Relaxed structures: I4/mcm Mo5Si3(100) on Fddd TiSi2(111)

2 cells of Mo5Si3(100) on 4 of TiSi2(111), with [001] along [1-10]; the film is strained by −1.8% and −2.8% in the plane and +1.7% along its normal. The learned potential PET-MAD placed the film on the substrate, for up to three pairs of terminations. DFT then relaxed up to 6 Å on each side of the interface, with the rest of the substrate held and the rest of the film rigid, and the same atoms of each slab alone.

The interface (60 Mo, 100 Si and 32 Ti atoms), relaxed in r2SCAN+rVV10:
192
Lattice="4.7565 0 0 0.0416 18.9162 0 0 0 43.2" pbc="T T F"
Si 3.594 3.969 7.19
Si 0.037 8.698 7.19
Si 1.237 13.427 7.19
Si 2.436 18.156 7.19
Si 0.135 2.034 7.768
Si 1.334 6.763 7.768
Si 2.534 11.492 7.768
Si 3.733 16.221 7.768
Ti 1.262 4.309 8.113
Ti 2.461 9.039 8.113
Ti 3.661 13.768 8.113
Ti 0.104 18.497 8.113
Ti 2.436 1.538 8.913
Ti 3.636 6.267 8.913
Ti 0.079 10.996 8.913
Ti 1.278 15.725 8.913
Si 3.681 3.755 9.524
Si 0.124 8.484 9.524
Si 1.324 13.213 9.524
Si 2.523 17.942 9.524
Si 0.089 0.939 10.255
Si 1.288 5.668 10.255
Si 2.488 10.397 10.255
Si 3.687 15.126 10.255
Si 1.218 3.168 10.527
Si 2.418 7.897 10.527
Si 3.617 12.626 10.527
Si 0.06 17.355 10.527
Si 2.374 0.414 11.501
Si 3.574 5.144 11.501
Si 4.773 9.873 11.501
Si 1.216 14.602 11.501
Ti 3.631 2.582 11.811
Ti 0.074 7.311 11.811
Ti 1.274 12.04 11.811
Ti 2.473 16.77 11.811
Ti 1.241 4.511 12.717
Ti 2.441 9.24 12.717
Ti 3.64 13.969 12.717
Ti 0.083 18.698 12.717
Si 1.262 1.989 13.042
Si 2.461 6.718 13.042
Si 3.661 11.447 13.042
Si 0.104 16.176 13.042
Si 3.64 3.903 13.971
Si 0.083 8.632 13.971
Si 1.283 13.361 13.971
Si 2.482 18.09 13.971
Si 3.578 1.402 14.252
Si 0.021 6.131 14.252
Si 1.22 10.86 14.252
Si 2.42 15.589 14.252
Si 1.2 3.315 15.181
Si 2.399 8.044 15.181
Si 3.599 12.773 15.181
Si 0.042 17.502 15.181
Ti 1.22 0.793 15.505
Ti 2.42 5.522 15.505
Ti 3.619 10.251 15.505
Ti 0.062 14.98 15.505
Ti 3.56 2.731 16.413
Ti 1.236 12.155 16.444
Ti 2.418 16.909 16.389
Ti 0.039 7.412 16.475
Si 3.609 0.194 16.722
Si 0.066 4.891 16.712
Si 2.452 14.38 16.701
Si 1.253 9.631 16.773
Si 0.053 16.316 17.648
Si 1.21 2.17 17.748
Si 2.457 6.823 17.74
Si 3.654 11.561 17.686
Si 3.55 9.107 17.924
Si 4.748 13.841 17.925
Si 1.196 18.528 17.909
Si 2.449 4.295 18.112
Si 3.527 1.589 18.692
Si 2.392 15.718 18.772
Si 0.076 6.106 18.883
Si 1.199 10.906 18.942
Ti 2.386 13.179 19.105
Ti 3.574 17.918 19.17
Ti 1.185 8.394 19.302
Ti 0.077 3.683 19.736
Ti 1.258 0.889 20.083
Si 3.557 7.875 20.095
Ti 3.553 10.383 20.191
Ti 4.722 15.155 20.199
Ti 2.448 5.556 20.266
Si 0.076 12.58 20.277
Si 1.14 17.321 20.251
Si 3.64 0.766 20.91
Si 2.381 14.806 21.037
Si 2.446 3.016 21.284
Si 0.196 6.45 21.44
Si 2.387 12.422 21.606
Mo 2.484 7.424 22.287
Mo 2.513 16.906 22.339
Mo 0.13 2.177 22.426
Mo 0.04 11.643 22.567
Si 1.272 9.505 22.946
Si 1.286 0.056 22.991
Mo 1.295 4.744 23.022
Mo 3.664 4.738 22.98
Si 3.67 9.489 22.976
Si 3.675 0.038 23.195
Mo 1.272 14.262 23.229
Mo 3.692 14.252 23.173
Mo 2.469 2.222 23.924
Mo 0.101 7.375 23.88
Mo 0.143 16.827 23.866
Mo 2.457 11.607 23.997
Si 2.491 6.347 24.683
Si 0.082 3.231 24.764
Si 0.094 12.663 24.845
Si 2.502 15.848 24.766
Mo 0.11 0.809 25.314
Mo 2.467 8.772 25.26
Mo 0.093 10.196 25.296
Mo 2.486 18.261 25.315
Mo 2.473 4.06 25.808
Mo 0.098 5.514 25.792
Mo 2.485 13.496 25.87
Mo 0.101 14.992 25.856
Si 2.473 1.64 26.403
Si 0.093 7.915 26.381
Si 2.477 11.068 26.421
Si 0.114 17.396 26.368
Mo 2.474 6.896 27.21
Mo 0.091 2.659 27.256
Mo 0.102 12.098 27.269
Mo 2.493 16.353 27.252
Mo 1.269 0.043 28.025
Mo 3.646 0.043 28.027
Si 1.279 4.773 28.026
Si 3.657 4.773 28.025
Mo 1.29 9.501 28.025
Mo 3.667 9.501 28.027
Si 1.3 14.231 28.026
Si 3.678 14.231 28.025
Mo 2.462 2.649 28.789
Mo 0.095 6.896 28.792
Mo 2.483 12.107 28.789
Mo 0.116 16.354 28.792
Si 0.081 1.656 29.66
Si 2.477 7.889 29.659
Si 0.101 11.114 29.66
Si 2.498 17.347 29.659
Mo 0.086 4.063 30.22
Mo 2.472 5.481 30.224
Mo 0.107 13.521 30.22
Mo 2.493 14.939 30.224
Mo 2.456 0.753 30.727
Mo 0.102 8.792 30.729
Mo 2.477 10.211 30.727
Mo 0.122 18.25 30.729
Si 2.463 3.173 31.264
Si 0.094 6.372 31.265
Si 2.484 12.631 31.264
Si 0.115 15.83 31.265
Mo 0.084 2.181 32.16
Mo 2.476 7.367 32.157
Mo 0.105 11.639 32.16
Mo 2.496 16.825 32.157
Si 1.268 0.047 32.892
Si 3.646 0.045 32.89
Mo 1.279 4.773 32.911
Mo 3.658 4.773 32.911
Si 1.289 9.505 32.892
Si 3.667 9.503 32.89
Mo 1.3 14.231 32.911
Mo 3.679 14.231 32.911
Mo 2.464 2.169 33.642
Mo 0.098 7.379 33.644
Mo 2.485 11.627 33.642
Mo 0.119 16.837 33.644
Si 0.091 3.188 34.62
Si 2.474 6.359 34.616
Si 0.112 12.646 34.62
Si 2.495 15.817 34.616
Mo 0.079 0.751 35.027
Mo 2.479 8.795 35.023
Mo 0.1 10.209 35.027
Mo 2.5 18.253 35.023
Mo 2.467 3.993 35.45
Mo 0.095 5.555 35.451
Mo 2.488 13.451 35.45
Mo 0.116 15.013 35.451
Si 2.457 1.587 36.146
Si 2.478 11.045 36.146
Si 0.099 7.958 36.151
Si 0.12 17.416 36.151

The strained slab of I4/mcm Mo5Si3(100) alone (60 Mo and 36 Si atoms), relaxed in r2SCAN+rVV10:
96
Lattice="4.7565 0 0 0.0416 18.9162 0 0 0 26.88" pbc="T T F"
Mo 0.094 2.193 6.684
Mo 2.491 7.261 6.684
Mo 0.115 11.651 6.684
Mo 2.512 16.72 6.684
Si 3.659 -0.001 6.907
Si 1.301 9.455 6.911
Si 3.68 9.457 6.907
Si 1.322 18.913 6.911
Mo 1.291 4.727 7.292
Mo 3.67 4.728 7.292
Mo 1.312 14.185 7.292
Mo 3.69 14.186 7.292
Mo 2.473 2.159 7.882
Mo 0.108 7.295 7.883
Mo 2.494 11.617 7.882
Mo 0.129 16.753 7.883
Si 0.099 3.159 8.922
Si 2.481 6.296 8.921
Si 0.12 12.617 8.922
Si 2.502 15.755 8.921
Mo 0.091 0.667 9.249
Mo 2.49 8.788 9.249
Mo 0.112 10.125 9.249
Mo 2.511 18.246 9.249
Mo 2.478 3.965 9.901
Mo 0.103 5.491 9.901
Mo 2.498 13.423 9.901
Mo 0.124 14.949 9.901
Si 2.472 1.574 10.414
Si 0.109 7.881 10.415
Si 2.493 11.033 10.414
Si 0.13 17.339 10.415
Mo 0.096 2.583 11.302
Mo 2.485 6.872 11.302
Mo 0.117 12.041 11.302
Mo 2.506 16.331 11.302
Mo 1.281 -0.002 12.063
Mo 3.658 -0.002 12.065
Si 1.291 4.728 12.064
Si 3.669 4.729 12.063
Mo 1.301 9.456 12.063
Mo 3.679 9.456 12.065
Si 1.311 14.186 12.064
Si 3.69 14.187 12.063
Mo 2.474 2.605 12.828
Mo 0.107 6.851 12.83
Mo 2.495 12.063 12.828
Mo 0.128 16.309 12.83
Si 0.092 1.611 13.699
Si 2.489 7.844 13.698
Si 0.113 11.069 13.699
Si 2.51 17.302 13.698
Mo 0.098 4.018 14.258
Mo 2.484 5.436 14.262
Mo 0.119 13.476 14.258
Mo 2.504 14.894 14.262
Mo 2.468 0.708 14.766
Mo 0.114 8.747 14.767
Mo 2.489 10.166 14.766
Mo 0.134 18.205 14.767
Si 2.475 3.129 15.303
Si 0.106 6.327 15.303
Si 2.496 12.587 15.303
Si 0.127 15.785 15.303
Mo 0.096 2.136 16.198
Mo 2.487 7.322 16.196
Mo 0.117 11.594 16.198
Mo 2.508 16.78 16.196
Si 1.28 0.002 16.931
Si 3.658 0 16.929
Mo 1.291 4.728 16.949
Mo 3.67 4.728 16.949
Si 1.301 9.46 16.931
Si 3.679 9.459 16.929
Mo 1.312 14.187 16.949
Mo 3.691 14.186 16.949
Mo 2.476 2.125 17.68
Mo 0.11 7.335 17.682
Mo 2.497 11.583 17.68
Mo 0.131 16.793 17.682
Si 0.103 3.143 18.659
Si 2.486 6.314 18.654
Si 0.123 12.602 18.659
Si 2.507 15.773 18.654
Mo 0.091 0.706 19.066
Mo 2.491 8.75 19.062
Mo 0.112 10.164 19.066
Mo 2.512 18.208 19.062
Mo 2.479 3.949 19.489
Mo 0.107 5.51 19.489
Mo 2.5 13.407 19.489
Mo 0.128 14.968 19.489
Si 2.469 1.542 20.184
Si 0.111 7.913 20.189
Si 2.49 11.001 20.184
Si 0.132 17.371 20.189

The interface (60 Mo, 100 Si and 32 Ti atoms), relaxed in r2SCAN+rVV10:
192
Lattice="4.7565 0 0 0.0416 18.9162 0 0 0 43.2" pbc="T T F"
Si 3.594 3.969 6.903
Si 0.037 8.698 6.903
Si 1.237 13.427 6.903
Si 2.436 18.156 6.903
Si 0.135 2.034 7.481
Si 1.334 6.763 7.481
Si 2.534 11.492 7.481
Si 3.733 16.221 7.481
Ti 1.262 4.309 7.826
Ti 2.461 9.039 7.826
Ti 3.661 13.768 7.826
Ti 0.104 18.497 7.826
Ti 2.436 1.538 8.626
Ti 3.636 6.267 8.626
Ti 0.079 10.996 8.626
Ti 1.278 15.725 8.626
Si 3.681 3.755 9.238
Si 0.124 8.484 9.238
Si 1.324 13.213 9.238
Si 2.523 17.942 9.238
Si 0.089 0.939 9.968
Si 1.288 5.668 9.968
Si 2.488 10.397 9.968
Si 3.687 15.126 9.968
Si 1.218 3.168 10.24
Si 2.418 7.897 10.24
Si 3.617 12.626 10.24
Si 0.06 17.355 10.24
Si 2.374 0.414 11.214
Si 3.574 5.144 11.214
Si 4.773 9.873 11.214
Si 1.216 14.602 11.214
Ti 3.631 2.582 11.524
Ti 0.074 7.311 11.524
Ti 1.274 12.04 11.524
Ti 2.473 16.77 11.524
Ti 1.241 4.511 12.431
Ti 2.441 9.24 12.431
Ti 3.64 13.969 12.431
Ti 0.083 18.698 12.431
Si 1.262 1.989 12.755
Si 2.461 6.718 12.755
Si 3.661 11.447 12.755
Si 0.104 16.176 12.755
Si 3.64 3.903 13.684
Si 0.083 8.632 13.684
Si 1.283 13.361 13.684
Si 2.482 18.09 13.684
Si 3.578 1.402 13.965
Si 0.021 6.131 13.965
Si 1.22 10.86 13.965
Si 2.42 15.589 13.965
Si 1.2 3.315 14.894
Si 2.399 8.044 14.894
Si 3.599 12.773 14.894
Si 0.042 17.502 14.894
Ti 1.22 0.793 15.218
Ti 2.42 5.522 15.218
Ti 3.619 10.251 15.218
Ti 0.062 14.98 15.218
Ti 0.044 7.444 16.137
Ti 1.198 12.169 16.118
Ti 3.621 2.703 16.175
Ti 2.412 16.894 16.172
Si 0.084 4.913 16.432
Si 1.255 9.646 16.376
Si 2.446 14.35 16.404
Si 3.616 0.173 16.481
Si 3.595 11.623 17.335
Si 1.269 2.117 17.422
Si 2.48 6.897 17.41
Si 0.058 16.314 17.399
Si 2.361 4.446 17.575
Si 3.614 9.088 17.634
Si 4.759 13.843 17.642
Si 1.189 18.528 17.73
Si 1.16 10.903 18.442
Si 0.037 6.269 18.523
Si 2.357 15.631 18.485
Si 3.74 1.4 18.734
Ti 0.047 3.763 18.938
Ti 2.426 13.168 18.992
Ti 3.53 17.821 18.991
Ti 1.194 8.447 19.064
Si 2.413 3.162 19.584
Ti 3.358 10.417 19.708
Si 0.115 12.514 19.733
Ti 1.32 0.959 19.944
Ti 2.599 5.626 19.951
Si 3.537 7.931 20.034
Ti 4.722 15.091 19.968
Si 1.041 17.433 20.172
Si 2.403 15.656 20.974
Si 0.381 6.4 21.068
Si 3.907 0.004 21.204
Si 0.243 9.458 21.327
Mo 3.696 2.503 21.585
Mo 1.237 3.85 21.652
Mo 1.471 13.328 21.705
Mo 3.812 11.998 21.793
Si 1.304 1.428 22.546
Si 3.638 4.919 22.528
Si 1.525 10.966 22.637
Si 3.863 14.456 22.568
Mo 1.316 5.831 23.386
Mo 1.424 15.32 23.399
Mo 3.683 0.612 23.55
Mo 3.852 10.051 23.528
Si 0.198 7.927 24.048
Si 2.571 7.942 24.044
Si 0.193 17.415 24.052
Si 2.568 17.413 24.059
Mo 0.131 3.205 24.207
Mo 2.502 3.205 24.2
Mo 0.227 12.7 24.262
Mo 2.603 12.718 24.294
Mo 3.721 5.83 24.95
Mo 1.324 0.614 24.988
Mo 1.419 10.06 25.026
Mo 3.78 15.316 24.981
Si 1.346 4.818 25.828
Si 3.707 1.651 25.887
Si 3.784 11.099 25.886
Si 1.385 14.316 25.867
Mo 1.378 7.238 26.368
Mo 3.767 8.656 26.375
Mo 1.386 16.728 26.369
Mo 3.764 18.124 26.384
Mo 1.346 2.497 26.918
Mo 3.73 3.977 26.909
Mo 1.387 11.959 26.931
Mo 3.77 13.441 26.939
Si 1.351 0.088 27.48
Si 3.748 6.376 27.465
Si 1.383 9.536 27.485
Si 3.766 15.842 27.476
Mo 3.736 1.111 28.341
Mo 1.366 5.354 28.345
Mo 3.757 10.569 28.341
Mo 1.387 14.812 28.345
Si 0.173 3.232 29.109
Si 2.551 3.233 29.108
Mo 0.183 7.961 29.108
Mo 2.561 7.961 29.11
Si 0.193 12.69 29.109
Si 2.572 12.691 29.108
Mo 0.204 17.419 29.108
Mo 2.581 17.419 29.11
Mo 1.356 1.109 29.873
Mo 3.746 5.355 29.875
Mo 1.377 10.567 29.873
Mo 3.767 14.813 29.875
Si 3.731 0.115 30.744
Si 1.371 6.349 30.743
Si 3.752 9.573 30.744
Si 1.392 15.807 30.743
Mo 3.739 2.506 31.283
Mo 1.366 3.959 31.285
Mo 3.76 11.964 31.283
Mo 1.386 13.417 31.285
Mo 3.752 7.297 31.854
Mo 1.372 8.625 31.85
Mo 3.773 16.755 31.854
Mo 1.393 18.083 31.85
Si 1.36 1.622 32.309
Si 3.744 4.844 32.31
Si 1.381 11.08 32.309
Si 3.765 14.302 32.31
Mo 3.734 0.618 33.246
Mo 1.368 5.852 33.247
Mo 3.755 10.076 33.246
Mo 1.389 15.31 33.247
Mo 0.174 3.234 33.96
Mo 2.553 3.233 33.959
Mo 0.195 12.692 33.96
Mo 2.573 12.691 33.959
Si 0.182 7.964 34.2
Si 2.561 7.962 34.194
Si 0.203 17.422 34.2
Si 2.582 17.42 34.194
Mo 1.36 0.686 34.671
Mo 3.748 5.782 34.672
Mo 1.381 10.144 34.671
Mo 3.769 15.241 34.672
Si 3.744 1.494 35.697
Si 1.37 4.972 35.7
Si 3.765 10.952 35.697
Si 1.391 14.43 35.7
Mo 1.363 2.562 36.358
Mo 3.743 3.899 36.356
Mo 1.383 12.02 36.358
Mo 3.764 13.357 36.356

The strained slab of I4/mcm Mo5Si3(100) alone (60 Mo and 36 Si atoms), relaxed in r2SCAN+rVV10:
96
Lattice="4.7565 0 0 0.0416 18.9162 0 0 0 28" pbc="T T F"
Mo 3.759 2.514 6.751
Mo 1.383 3.963 6.752
Mo 3.78 11.972 6.751
Mo 1.404 13.421 6.752
Si 1.379 1.461 7.353
Si 3.763 5.017 7.353
Si 1.4 10.919 7.353
Si 3.784 14.475 7.353
Mo 3.755 0.705 8.435
Mo 1.388 5.773 8.435
Mo 3.776 10.163 8.435
Mo 1.409 15.231 8.435
Si 0.204 7.968 8.89
Si 2.581 7.968 8.889
Si 0.225 17.426 8.89
Si 2.602 17.426 8.889
Mo 0.193 3.239 9.129
Mo 2.571 3.239 9.13
Mo 0.214 12.697 9.129
Mo 2.592 12.697 9.13
Mo 1.377 0.616 9.845
Mo 3.766 5.861 9.846
Mo 1.398 10.074 9.845
Mo 3.787 15.319 9.846
Si 3.758 1.651 10.787
Si 1.384 4.826 10.788
Si 3.779 11.11 10.787
Si 1.405 14.284 10.788
Mo 1.391 7.269 11.239
Mo 3.772 8.665 11.239
Mo 1.412 16.727 11.239
Mo 3.793 18.123 11.239
Mo 1.381 2.49 11.806
Mo 3.762 3.987 11.807
Mo 1.401 11.948 11.806
Mo 3.783 13.445 11.807
Si 1.375 0.086 12.36
Si 3.767 6.39 12.361
Si 1.396 9.544 12.36
Si 3.788 15.848 12.361
Mo 3.756 1.117 13.232
Mo 1.386 5.36 13.235
Mo 3.777 10.575 13.232
Mo 1.407 14.818 13.235
Si 0.193 3.238 13.999
Si 2.571 3.239 13.998
Mo 0.204 7.967 13.998
Mo 2.581 7.967 14
Si 0.214 12.697 13.999
Si 2.592 12.697 13.998
Mo 0.225 17.425 13.998
Mo 2.602 17.425 14
Mo 1.376 1.115 14.763
Mo 3.766 5.362 14.765
Mo 1.397 10.573 14.763
Mo 3.787 14.82 14.765
Si 3.751 0.121 15.634
Si 1.391 6.355 15.633
Si 3.772 9.579 15.634
Si 1.412 15.813 15.633
Mo 3.76 2.512 16.173
Mo 1.386 3.965 16.175
Mo 3.78 11.97 16.173
Mo 1.407 13.423 16.175
Mo 3.773 7.303 16.744
Mo 1.393 8.631 16.74
Mo 3.793 16.761 16.744
Mo 1.413 18.089 16.74
Si 1.38 1.628 17.199
Si 3.765 4.85 17.2
Si 1.401 11.086 17.199
Si 3.786 14.308 17.2
Mo 3.755 0.624 18.136
Mo 1.388 5.858 18.137
Mo 3.776 10.082 18.136
Mo 1.409 15.316 18.137
Mo 0.195 3.24 18.85
Mo 2.573 3.239 18.85
Mo 0.215 12.698 18.85
Mo 2.594 12.697 18.85
Si 0.202 7.97 19.09
Si 2.582 7.968 19.084
Si 0.223 17.428 19.09
Si 2.602 17.426 19.084
Mo 1.38 0.692 19.561
Mo 3.769 5.788 19.562
Mo 1.401 10.15 19.561
Mo 3.79 15.247 19.562
Si 3.764 1.5 20.587
Si 1.391 4.978 20.591
Si 3.785 10.958 20.587
Si 1.411 14.436 20.591
Mo 1.383 2.568 21.248
Mo 3.763 3.905 21.246
Mo 1.404 12.026 21.248
Mo 3.784 13.363 21.246

The interface (60 Mo, 100 Si and 32 Ti atoms), relaxed in r2SCAN+rVV10:
192
Lattice="4.7565 0 0 0.0416 18.9162 0 0 0 43.2" pbc="T T F"
Si 3.594 3.969 7.406
Si 0.037 8.698 7.406
Si 1.237 13.427 7.406
Si 2.436 18.156 7.406
Si 0.135 2.034 7.984
Si 1.334 6.763 7.984
Si 2.534 11.492 7.984
Si 3.733 16.221 7.984
Ti 1.262 4.309 8.329
Ti 2.461 9.039 8.329
Ti 3.661 13.768 8.329
Ti 0.104 18.497 8.329
Ti 2.436 1.538 9.129
Ti 3.636 6.267 9.129
Ti 0.079 10.996 9.129
Ti 1.278 15.725 9.129
Si 3.681 3.755 9.741
Si 0.124 8.484 9.741
Si 1.324 13.213 9.741
Si 2.523 17.942 9.741
Si 0.089 0.939 10.471
Si 1.288 5.668 10.471
Si 2.488 10.397 10.471
Si 3.687 15.126 10.471
Si 1.218 3.168 10.743
Si 2.418 7.897 10.743
Si 3.617 12.626 10.743
Si 0.06 17.355 10.743
Si 2.374 0.414 11.717
Si 3.574 5.144 11.717
Si 4.773 9.873 11.717
Si 1.216 14.602 11.717
Ti 3.631 2.582 12.027
Ti 0.074 7.311 12.027
Ti 1.274 12.04 12.027
Ti 2.473 16.77 12.027
Ti 1.241 4.511 12.934
Ti 2.441 9.24 12.934
Ti 3.64 13.969 12.934
Ti 0.083 18.698 12.934
Si 1.262 1.989 13.258
Si 2.461 6.718 13.258
Si 3.661 11.447 13.258
Si 0.104 16.176 13.258
Si 3.64 3.903 14.187
Si 0.083 8.632 14.187
Si 1.283 13.361 14.187
Si 2.482 18.09 14.187
Si 3.578 1.402 14.468
Si 0.021 6.131 14.468
Si 1.22 10.86 14.468
Si 2.42 15.589 14.468
Si 1.2 3.315 15.397
Si 2.399 8.044 15.397
Si 3.599 12.773 15.397
Si 0.042 17.502 15.397
Ti 1.22 0.793 15.721
Ti 2.42 5.522 15.721
Ti 3.619 10.251 15.721
Ti 0.062 14.98 15.721
Ti 3.578 2.713 16.647
Ti 1.219 12.191 16.603
Ti 0.058 7.436 16.664
Ti 2.409 16.892 16.664
Si 1.328 9.605 16.912
Si 3.604 0.184 16.971
Si 0.064 4.919 17.002
Si 2.446 14.389 16.961
Si 1.214 2.128 17.896
Si 2.489 6.835 17.919
Si 3.56 11.604 17.853
Si 0.038 16.312 17.901
Si 2.368 4.33 18.175
Si 3.616 9.1 18.2
Si 0.032 13.802 18.16
Si 1.188 18.518 18.159
Si 0.966 11.052 18.734
Si 3.509 1.504 19.102
Si 2.346 15.667 19.135
Si 0.074 6.246 19.171
Ti 1.272 8.503 19.443
Ti 4.744 3.704 19.541
Ti 3.568 17.902 19.548
Ti 2.431 13.116 19.592
Ti 1.134 0.891 20.281
Ti 2.472 5.647 20.309
Ti 4.681 15.114 20.281
Si 2.317 3.117 20.619
Ti 3.985 10.281 20.552
Si 1.164 17.276 20.648
Si 3.581 7.875 20.67
Si 0.096 12.645 20.685
Si 1.684 10.694 20.823
Si 3.581 0.895 21.645
Si 0.537 5.01 21.701
Si 1.647 14.266 21.779
Si 3.45 16.057 22.209
Si 0.823 9.186 22.419
Si 3.407 6.363 22.534
Si 1.077 18.697 22.54
Mo 0.995 2.339 22.77
Mo 3.408 3.764 22.82
Mo 3.759 13.48 22.836
Mo 1.321 11.789 22.909
Mo 1.099 16.318 23.215
Mo 1.041 6.944 23.435
Mo 3.344 8.688 23.415
Mo 3.477 18.051 23.599
Si 3.632 11.061 23.878
Si 3.411 1.519 24.027
Si 1.081 4.587 24.041
Si 1.218 14.065 24.133
Mo 3.539 15.13 24.818
Mo 1.061 0.501 24.883
Mo 3.429 5.632 24.901
Mo 1.093 9.932 24.903
Si 2.255 7.789 25.605
Si 4.63 7.799 25.569
Si 2.292 17.23 25.608
Si 4.694 17.241 25.603
Mo 2.25 3.057 25.658
Mo 4.63 3.06 25.651
Mo 2.369 12.491 25.66
Mo 4.716 12.513 25.663
Mo 3.444 0.433 26.428
Mo 1.067 5.692 26.411
Mo 3.482 9.897 26.39
Mo 1.129 15.143 26.422
Si 1.067 1.453 27.284
Si 3.455 4.663 27.287
Si 1.121 10.915 27.286
Si 3.498 14.128 27.273
Mo 3.471 7.08 27.829
Mo 1.099 8.498 27.833
Mo 3.492 16.539 27.829
Mo 1.12 17.956 27.833
Mo 3.465 2.351 28.339
Mo 1.084 3.771 28.337
Mo 3.486 11.809 28.339
Mo 1.105 13.229 28.337
Si 1.091 6.178 28.9
Si 3.478 9.401 28.899
Si 1.111 15.636 28.9
Si 3.499 18.859 28.899
Mo 1.081 0.94 29.767
Mo 3.468 5.183 29.77
Mo 1.102 10.398 29.767
Mo 3.488 14.641 29.77
Si 2.274 3.061 30.535
Si 4.653 3.062 30.534
Mo 2.285 7.79 30.534
Mo 4.662 7.79 30.536
Si 2.295 12.519 30.535
Si 4.673 12.52 30.534
Mo 2.306 17.248 30.534
Mo 4.683 17.248 30.536
Mo 3.459 0.928 31.258
Mo 1.09 5.195 31.261
Mo 3.48 10.386 31.258
Mo 1.111 14.653 31.261
Si 3.474 6.2 32.196
Si 1.099 9.381 32.196
Si 3.494 15.658 32.196
Si 1.12 18.839 32.196
Mo 1.085 2.331 32.685
Mo 3.467 3.793 32.687
Mo 1.105 11.789 32.685
Mo 3.488 13.251 32.687
Mo 1.101 7.13 33.313
Mo 3.478 8.449 33.315
Mo 1.121 16.588 33.313
Mo 3.499 17.907 33.315
Si 3.462 1.46 33.659
Si 1.087 4.662 33.659
Si 3.483 10.919 33.659
Si 1.108 14.12 33.659
Mo 1.081 0.458 34.709
Mo 3.474 5.659 34.71
Mo 1.101 9.916 34.709
Mo 3.495 15.117 34.71
Mo 4.653 3.066 35.249
Mo 4.674 12.524 35.249
Mo 2.275 3.055 35.251
Mo 2.295 12.514 35.251
Si 2.289 7.793 35.647
Si 4.666 7.781 35.644
Si 4.687 17.239 35.644
Si 2.31 17.251 35.647
Mo 3.473 0.552 35.906
Mo 1.111 5.566 35.907
Mo 3.494 10.01 35.906
Mo 1.131 15.024 35.907

The strained slab of I4/mcm Mo5Si3(100) alone (60 Mo and 36 Si atoms), relaxed in r2SCAN+rVV10:
96
Lattice="4.7565 0 0 0.0416 18.9162 0 0 0 26.88" pbc="T T F"
Si 3.481 6.259 6.652
Si 1.1 9.221 6.653
Si 3.499 15.717 6.652
Si 1.12 18.679 6.653
Mo 1.089 2.158 7.359
Mo 3.467 3.865 7.359
Mo 1.109 11.616 7.359
Mo 3.489 13.322 7.359
Mo 1.101 6.985 7.796
Mo 3.479 8.495 7.796
Mo 1.121 16.443 7.796
Mo 3.5 17.953 7.796
Si 3.466 1.469 8.226
Si 1.091 4.553 8.226
Si 3.486 10.927 8.226
Si 1.112 14.011 8.225
Mo 1.084 0.404 9.152
Mo 3.474 5.618 9.152
Mo 1.105 9.862 9.152
Mo 3.495 15.076 9.152
Mo 2.279 3.011 9.946
Mo 4.657 3.011 9.945
Si 2.289 7.74 9.925
Si 4.668 7.74 9.925
Mo 2.299 12.469 9.946
Mo 4.678 12.469 9.945
Si 2.31 17.198 9.925
Si 4.688 17.199 9.925
Mo 3.463 0.403 10.677
Mo 1.095 5.619 10.677
Mo 3.484 9.861 10.677
Mo 1.115 15.077 10.677
Si 1.088 1.407 11.568
Si 3.469 4.614 11.569
Si 1.109 10.865 11.568
Si 3.49 14.072 11.569
Mo 3.475 7.03 12.113
Mo 1.103 8.448 12.117
Mo 3.496 16.488 12.113
Mo 1.124 17.906 12.117
Mo 3.469 2.301 12.623
Mo 1.088 3.72 12.621
Mo 3.49 11.759 12.623
Mo 1.109 13.179 12.621
Si 1.095 6.128 13.184
Si 3.482 9.351 13.183
Si 1.115 15.586 13.184
Si 3.503 18.809 13.183
Mo 1.085 0.889 14.051
Mo 3.472 5.133 14.055
Mo 1.106 10.348 14.051
Mo 3.492 14.591 14.055
Si 2.278 3.011 14.819
Si 4.657 3.012 14.818
Mo 2.289 7.74 14.818
Mo 4.667 7.74 14.82
Si 2.299 12.469 14.819
Si 4.678 12.47 14.818
Mo 2.31 17.198 14.818
Mo 4.687 17.198 14.82
Mo 3.463 0.878 15.543
Mo 1.094 5.145 15.545
Mo 3.484 10.336 15.543
Mo 1.115 14.603 15.545
Si 3.478 6.15 16.48
Si 1.103 9.331 16.48
Si 3.498 15.608 16.48
Si 1.124 18.789 16.48
Mo 1.089 2.281 16.97
Mo 3.471 3.743 16.971
Mo 1.109 11.739 16.97
Mo 3.492 13.201 16.971
Mo 1.105 7.08 17.597
Mo 3.482 8.399 17.599
Mo 1.125 16.538 17.597
Mo 3.503 17.857 17.599
Si 3.466 1.41 17.943
Si 1.091 4.612 17.944
Si 3.487 10.868 17.943
Si 1.112 14.07 17.944
Mo 1.085 0.408 18.994
Mo 3.478 5.609 18.994
Mo 1.105 9.866 18.994
Mo 3.499 15.067 18.994
Mo 2.279 3.005 19.535
Mo 4.657 3.015 19.533
Mo 2.299 12.463 19.535
Mo 4.678 12.473 19.533
Si 2.293 7.743 19.931
Si 4.67 7.731 19.928
Si 2.314 17.201 19.931
Si 4.691 17.189 19.928
Mo 3.477 0.502 20.19
Mo 1.115 5.516 20.191
Mo 3.498 9.96 20.19
Mo 1.135 14.974 20.191
